Relaxed structures from a DFT study of these cases:
- rutile TiO2 with 1 Al for Ti and 1 Sb for Ti in 16 formula units; lowest arrangement found, stress-free
- anatase TiO2 with 1 Al for Ti and 1 Sb for Ti in 16 formula units; lowest arrangement found, stress-free
- α-PbO2-type TiO2 with 1 Al for Ti and 1 Sb for Ti in 16 formula units; lowest arrangement found, stress-free
- brookite TiO2 with 1 Al for Ti and 1 Sb for Ti in 16 formula units; lowest arrangement found, stress-free

They can include metastable forms, forms that only their symmetry keeps from distorting, and reference structures, such as a clean host or a free molecule. Many lattices were held, and may come from another functional. Learned potentials proposed many of the starting structures, and made any amorphous part.

A crystal, started in the columbite structure (1 Al, 32 O, 1 Sb and 14 Ti atoms), loosely relaxed in PBEsol with the lattice free:
48
Lattice="4.5383 5.4961 0.0008 4.5364 -5.4945 0.0014 -0.0023 0.0006 -9.7821" pbc="T T T"
O 3.518 -0.638 -9.362
O 3.315 2.114 -9.372
O 3.331 -3.415 -9.339
O 8.051 -0.635 -9.337
Ti 2.291 -1.778 -8.57
Ti 4.585 1.008 -8.617
Al 4.546 -4.642 -8.518
Ti 6.838 -1.829 -8.545
O 5.765 -3.413 -7.711
O 1.041 -0.64 -7.724
O 5.602 -0.639 -7.727
O 5.78 2.1 -7.701
O 3.308 -2.13 -6.916
O 3.505 0.643 -6.94
O 8.069 0.658 -6.931
O 3.308 3.388 -6.92
Ti 2.182 1.819 -6.154
Sb 4.537 -0.853 -6.07
Ti 6.886 1.771 -6.128
Ti 4.57 4.521 -6.109
O 1.05 0.633 -5.26
O 5.773 3.404 -5.25
O 5.772 -2.137 -5.243
O 5.592 0.651 -5.23
O 3.32 -3.402 -4.481
O 8.049 -0.649 -4.475
O 3.482 -0.643 -4.42
O 3.3 2.107 -4.45
Ti 4.545 -4.541 -3.658
Ti 2.216 -1.833 -3.614
Ti 6.859 -1.787 -3.611
Ti 4.507 1.037 -3.556
O 5.768 -3.407 -2.801
O 5.586 -0.65 -2.814
O 1.05 -0.648 -2.795
O 5.791 2.114 -2.804
O 3.326 -2.108 -2.016
O 3.5 0.647 -2.001
O 8.056 0.64 -2.027
O 3.326 3.405 -2.018
Ti 4.566 -0.962 -1.217
Ti 2.192 1.76 -1.173
Ti 4.536 4.542 -1.173
Ti 6.932 1.808 -1.117
O 5.789 -2.103 -0.379
O 5.6 0.643 -0.373
O 5.792 3.395 -0.366
O 1.02 0.663 -0.332

A crystal, started in the columbite structure (1 Al, 32 O, 1 Sb and 14 Ti atoms), relaxed in PBEsol with the lattice free:
48
Lattice="4.5427 5.4984 0.0022 4.5281 -5.4864 -0.0003 -0.0021 -0.0022 -9.7827" pbc="T T T"
O 3.3 -3.403 -9.384
O 3.482 -0.655 -9.387
O 8.029 -0.642 -9.392
O 3.297 2.087 -9.384
Ti 4.498 -4.587 -8.592
Ti 6.724 -1.714 -8.618
Ti 4.535 0.97 -8.563
Ti 2.332 -1.819 -8.452
O 5.734 -3.396 -7.778
O 1.027 -0.657 -7.715
O 5.533 -0.669 -7.709
O 5.78 2.092 -7.727
O 3.31 3.378 -6.97
O 3.31 -2.101 -6.912
O 3.5 0.594 -6.93
O 8.028 0.637 -6.942
Al 4.531 -0.863 -6.109
Ti 6.827 1.788 -6.107
Sb 2.244 1.877 -6.11
Ti 4.561 4.545 -6.101
O 5.743 -2.092 -5.272
O 1.022 0.596 -5.262
O 5.569 0.62 -5.295
O 5.755 3.381 -5.282
O 3.281 -3.408 -4.476
O 3.515 -0.674 -4.521
O 8.031 -0.644 -4.485
O 3.312 2.1 -4.458
Ti 2.307 -1.765 -3.718
Ti 4.592 0.931 -3.673
Ti 4.506 -4.533 -3.604
Ti 6.79 -1.741 -3.626
O 5.751 -3.391 -2.829
O 1.032 -0.662 -2.838
O 5.56 -0.635 -2.821
O 5.755 2.082 -2.829
O 3.293 -2.101 -2.058
O 3.493 0.631 -2.048
O 8.02 0.656 -2.036
O 3.302 3.382 -2.046
Ti 4.462 -0.957 -1.209
Ti 2.279 1.775 -1.221
Ti 6.775 1.804 -1.207
Ti 4.592 4.497 -1.223
O 5.743 -2.099 -0.402
O 1.035 0.627 -0.405
O 5.575 0.64 -0.372
O 5.777 3.385 -0.389

A crystal, started in the columbite structure (1 Al, 32 O, 1 Sb and 14 Ti atoms), loosely relaxed in r2SCAN+rVV10 with the lattice free:
48
Lattice="4.5359 5.4957 0.0015 4.5231 -5.4851 -0.0003 -0.0012 -0.0016 -9.7882" pbc="T T T"
O 3.302 -3.396 -9.391
O 3.476 -0.648 -9.393
O 8.016 -0.639 -9.398
O 3.297 2.091 -9.39
Ti 4.495 -4.583 -8.598
Ti 6.716 -1.715 -8.616
Ti 4.528 0.968 -8.561
Ti 2.332 -1.816 -8.456
O 5.73 -3.396 -7.774
O 1.03 -0.655 -7.718
O 5.527 -0.667 -7.707
O 5.769 2.094 -7.728
O 3.306 3.368 -6.968
O 3.314 -2.099 -6.916
O 3.49 0.596 -6.928
O 8.016 0.631 -6.949
Al 4.525 -0.865 -6.113
Ti 6.819 1.784 -6.11
Sb 2.24 1.876 -6.114
Ti 4.555 4.542 -6.105
O 5.732 -2.096 -5.286
O 1.029 0.6 -5.268
O 5.562 0.612 -5.301
O 5.745 3.375 -5.283
O 3.282 -3.405 -4.481
O 3.513 -0.673 -4.53
O 8.017 -0.642 -4.491
O 3.305 2.099 -4.472
Ti 2.308 -1.762 -3.719
Ti 4.583 0.931 -3.681
Ti 4.502 -4.533 -3.607
Ti 6.776 -1.744 -3.635
O 5.742 -3.386 -2.832
O 1.036 -0.656 -2.839
O 5.557 -0.632 -2.823
O 5.744 2.085 -2.831
O 3.294 -2.104 -2.06
O 3.485 0.628 -2.054
O 3.299 3.378 -2.051
O 8.006 0.65 -2.04
Ti 4.461 -0.956 -1.209
Ti 2.278 1.775 -1.221
Ti 6.764 1.801 -1.21
Ti 4.583 4.493 -1.225
O 5.733 -2.101 -0.397
O 1.037 0.625 -0.403
O 5.57 0.635 -0.369
O 5.764 3.379 -0.388

A crystal, started in the columbite structure (1 Al, 32 O, 1 Sb and 14 Ti atoms), loosely relaxed in LDA with the lattice free:
48
Lattice="4.5073 5.4467 0.0018 4.4924 -5.4344 -0.0018 0 -0.0032 -9.7122" pbc="T T T"
O 3.276 -3.368 -9.317
O 3.455 -0.644 -9.319
O 7.968 -0.635 -9.328
O 3.27 2.071 -9.313
Ti 6.675 -1.704 -8.56
Ti 4.466 -4.548 -8.529
Ti 4.503 0.951 -8.502
Ti 2.314 -1.806 -8.396
O 5.691 -3.361 -7.726
O 5.488 -0.663 -7.656
O 1.022 -0.647 -7.661
O 5.737 2.074 -7.673
O 3.288 -2.086 -6.858
O 3.475 0.584 -6.879
O 7.968 0.627 -6.894
O 3.285 3.346 -6.922
Al 4.496 -0.856 -6.065
Ti 6.775 1.779 -6.064
Sb 2.228 1.857 -6.067
Ti 4.521 4.506 -6.059
O 5.527 0.611 -5.259
O 5.697 -2.072 -5.237
O 1.016 0.588 -5.223
O 5.711 3.345 -5.245
O 3.49 -0.664 -4.487
O 7.97 -0.636 -4.454
O 3.257 -3.374 -4.443
O 3.286 2.084 -4.425
Ti 2.287 -1.755 -3.689
Ti 4.554 0.917 -3.65
Ti 4.472 -4.497 -3.581
Ti 6.735 -1.73 -3.601
O 5.708 -3.355 -2.813
O 1.025 -0.653 -2.819
O 5.518 -0.627 -2.799
O 5.713 2.068 -2.811
O 3.267 -2.085 -2.042
O 3.467 0.625 -2.036
O 7.959 0.643 -2.018
O 3.278 3.347 -2.03
Ti 4.43 -0.941 -1.203
Ti 2.26 1.763 -1.211
Ti 6.725 1.794 -1.201
Ti 4.553 4.461 -1.215
O 5.697 -2.085 -0.405
O 1.027 0.619 -0.403
O 5.531 0.629 -0.372
O 5.734 3.353 -0.382

A crystal, started in the brookite structure (1 Al, 32 O, 1 Sb and 14 Ti atoms), loosely relaxed in PBEsol with the lattice free:
48
Lattice="-0.0044 5.4369 5.1387 -0.0012 5.4384 -5.1402 -9.1603 0.0048 0.0028" pbc="T T T"
Al -1.173 4.868 -4.457
O -9.088 6.246 -4.182
O -4.487 6.264 -3.485
Ti -5.763 4.882 -3.264
O -2.09 4.843 -2.801
O -2.459 7.579 -2.748
O -6.69 3.322 -2.363
O -7.056 6.038 -2.371
Ti -3.364 5.907 -1.973
Ti -1.15 3.309 -1.859
Ti -1.135 8.699 -1.869
O -9.066 1.948 -1.628
O -4.66 4.612 -1.63
O -9.072 7.354 -1.605
O -4.475 1.9 -0.919
O -0.079 4.642 -0.933
O -4.501 7.365 -0.945
Ti -5.849 8.713 -0.759
Ti -5.739 3.232 -0.686
Ti -7.96 5.986 -0.684
O -2.106 3.347 -0.19
O -2.453 6.046 -0.197
O -2.44 0.608 -0.146
O -2.095 8.824 -0.15
O -7.056 2.114 0.184
O -6.678 4.853 0.188
O -7.069 7.571 0.19
O -6.697 10.277 0.185
Ti -3.358 2.202 0.717
Ti -1.142 4.884 0.749
Sb -3.385 7.59 0.688
O -4.67 3.53 0.946
O -4.703 9.015 0.943
O -9.071 6.258 0.961
O -0.088 3.531 1.644
O -0.092 9.001 1.614
O -4.499 6.259 1.675
Ti -8.046 2.059 1.809
Ti -5.784 4.898 1.871
Ti -8.011 7.681 1.865
O -2.113 4.853 2.379
O -2.465 7.55 2.429
O -6.692 3.321 2.742
O -7.073 6.024 2.755
Ti -3.368 5.922 3.386
O -4.683 4.635 3.523
O -0.133 4.65 4.219
Ti -8.005 5.966 4.407

A crystal, started in the brookite structure (1 Al, 32 O, 1 Sb and 14 Ti atoms), loosely relaxed in PBEsol with the lattice free:
48
Lattice="-0.0018 5.4456 5.1476 -0.0136 5.429 -5.1299 -9.1569 0.0129 -0.0106" pbc="T T T"
Ti -1.171 4.932 -4.469
O -9.074 6.256 -4.179
O -4.514 6.272 -3.533
Ti -5.857 4.904 -3.288
O -2.488 7.598 -2.797
O -2.104 4.815 -2.744
O -6.689 3.337 -2.388
O -7.083 6.042 -2.377
Sb -3.391 6.052 -1.904
Ti -1.191 3.25 -1.8
Ti -1.18 8.705 -1.828
O -9.068 1.926 -1.614
O -4.703 4.616 -1.647
O -9.092 7.361 -1.614
O -4.462 1.918 -0.915
O -0.102 4.625 -0.927
O -4.518 7.35 -0.888
Ti -5.725 3.248 -0.7
Ti -7.998 5.971 -0.668
Ti -5.806 8.709 -0.71
O -2.141 3.336 -0.171
O -2.472 6.074 -0.16
O -2.129 8.762 -0.182
O -2.462 0.639 -0.139
O -7.052 2.129 0.18
O -6.691 4.857 0.192
O -7.078 7.587 0.19
O -6.703 10.287 0.183
Al -3.399 2.164 0.644
Ti -1.214 4.865 0.739
Ti -3.417 7.69 0.802
O -4.66 3.543 0.942
O -9.078 6.25 0.953
O -4.697 8.98 0.956
O -0.092 3.534 1.634
O -0.113 8.967 1.648
O -4.476 6.268 1.665
Ti -7.997 2.185 1.85
Ti -5.687 4.844 1.814
Ti -8.013 7.646 1.857
O -2.102 4.866 2.408
O -2.463 7.57 2.416
O -6.686 3.319 2.758
O -7.053 6.05 2.757
Ti -3.42 5.986 3.321
O -4.668 4.636 3.535
O -0.089 4.652 4.202
Ti -7.943 6.03 4.376

A crystal, started in the brookite structure (1 Al, 32 O, 1 Sb and 14 Ti atoms), loosely relaxed in PBEsol with the lattice free:
48
Lattice="-0.0044 5.448 5.1472 0.0083 5.4344 -5.1327 -9.1584 -0.0033 0.0114" pbc="T T T"
Ti -1.141 4.939 -4.518
O -9.057 6.258 -4.179
O -4.485 6.222 -3.504
Ti -5.758 4.876 -3.24
O -2.121 4.839 -2.759
O -2.473 7.544 -2.736
O -6.667 3.295 -2.38
O -7.055 6.015 -2.375
Ti -1.206 8.686 -1.89
Sb -1.197 3.31 -1.847
Ti -3.394 5.989 -1.795
O -9.051 1.861 -1.609
O -4.663 4.626 -1.599
O -9.061 7.363 -1.633
O -4.485 1.899 -0.935
O -0.117 4.648 -0.864
O -4.488 7.346 -0.932
Ti -5.767 3.227 -0.745
Ti -7.966 5.992 -0.72
Ti -5.746 8.727 -0.688
O -2.454 0.609 -0.204
O -2.452 6.029 -0.174
O -2.127 8.765 -0.203
O -2.128 3.354 -0.114
O -7.046 2.12 0.201
O -6.676 4.85 0.185
O -7.052 7.553 0.175
O -6.674 10.275 0.206
Ti -3.463 2.15 0.716
Al -1.182 4.892 0.723
Ti -3.379 7.617 0.676
O -4.68 3.512 0.974
O -9.065 6.247 0.957
O -4.669 8.95 0.956
O -0.099 3.568 1.623
O -4.475 6.235 1.64
O -0.096 8.967 1.651
Ti -5.75 4.889 1.834
Ti -7.998 7.495 1.807
Ti -8.004 2.251 1.866
O -2.093 4.851 2.363
O -2.485 7.547 2.396
O -6.687 3.325 2.768
O -7.055 6.033 2.776
Ti -3.368 5.909 3.247
O -4.667 4.618 3.528
O -0.079 4.621 4.232
Ti -7.949 5.997 4.471

A crystal, started in the brookite structure (1 Al, 32 O, 1 Sb and 14 Ti atoms), loosely relaxed in PBEsol with the lattice free:
48
Lattice="0.0035 5.4298 5.1267 0.0056 5.4462 -5.1441 -9.1677 -0.0076 0.0018" pbc="T T T"
Ti -1.077 4.865 -4.377
O -9.054 6.297 -4.22
O -4.493 6.291 -3.478
Ti -5.802 4.918 -3.307
O -2.083 4.886 -2.759
O -2.451 7.585 -2.737
O -6.713 3.358 -2.419
O -7.05 6.078 -2.389
Ti -1.14 3.27 -1.9
Ti -1.144 8.751 -1.864
Ti -3.4 5.949 -1.805
O -9.022 1.969 -1.656
O -4.68 4.656 -1.647
O -9.062 7.392 -1.639
O -4.501 1.956 -0.967
O -0.077 4.703 -0.929
O -4.48 7.365 -0.936
Ti -5.855 3.308 -0.767
Ti -7.954 6.041 -0.71
Ti -5.805 8.664 -0.694
O -2.46 0.627 -0.198
O -2.075 3.384 -0.205
O -2.453 6.083 -0.175
O -2.09 8.801 -0.206
O -6.67 10.33 0.149
O -7.052 2.159 0.18
O -6.676 4.869 0.162
O -7.056 7.602 0.207
Sb -3.377 2.177 0.669
Ti -1.093 5.005 0.701
Ti -3.385 7.686 0.696
O -4.693 3.604 0.913
O -4.668 9.007 0.921
O -9.045 6.319 0.962
O -0.069 3.577 1.619
O -4.478 6.296 1.633
O -0.046 9.002 1.599
Ti -7.987 2.219 1.849
Ti -5.77 4.936 1.881
Al -7.955 7.604 1.871
O -2.099 4.854 2.366
O -2.436 7.596 2.357
O -7.046 6.095 2.703
O -6.697 3.346 2.759
Ti -3.399 5.936 3.191
O -4.67 4.642 3.489
O -0.069 4.668 4.164
Ti -7.988 6.022 4.387

A crystal, started in the brookite structure (1 Al, 32 O, 1 Sb and 14 Ti atoms), loosely relaxed in PBEsol with the lattice free:
48
Lattice="0.0043 5.43 5.1245 0.011 5.4521 -5.148 -9.1653 -0.0129 0.006" pbc="T T T"
Ti -1.129 4.974 -4.437
O -9.061 6.283 -4.174
O -4.473 6.262 -3.523
Ti -5.734 4.955 -3.175
O -2.096 4.842 -2.763
O -2.451 7.57 -2.775
O -6.714 3.318 -2.37
O -7.039 6.082 -2.424
Ti -1.205 3.29 -1.864
Ti -3.365 5.966 -1.859
Ti -1.154 8.689 -1.87
O -4.659 4.609 -1.655
O -9.033 7.362 -1.662
O -9.09 1.913 -1.634
O -0.089 4.629 -0.977
O -4.46 7.302 -0.956
O -4.498 1.885 -0.944
Ti -5.828 3.174 -0.677
Ti -8.038 5.978 -0.745
Sb -5.789 8.729 -0.724
O -2.479 0.591 -0.186
O -2.108 3.317 -0.197
O -2.469 6.041 -0.195
O -2.077 8.747 -0.203
O -6.692 4.84 0.135
O -7.077 2.119 0.227
O -7.053 7.519 0.188
O -6.689 10.283 0.168
Ti -3.414 2.188 0.714
Ti -3.297 7.582 0.686
Ti -1.087 4.802 0.77
O -4.684 3.524 0.914
O -9.05 6.236 0.915
O -4.663 8.944 0.911
O -0.065 3.522 1.608
O -4.478 6.229 1.618
O -0.085 8.974 1.598
Ti -5.791 4.942 1.773
Al -7.975 2.124 1.895
Ti -8.003 7.635 1.881
O -2.083 4.84 2.387
O -2.472 7.55 2.381
O -6.727 3.326 2.7
O -7.048 6.036 2.763
Ti -3.396 5.968 3.269
O -4.661 4.596 3.449
O -0.085 4.653 4.202
Ti -7.997 6.011 4.425
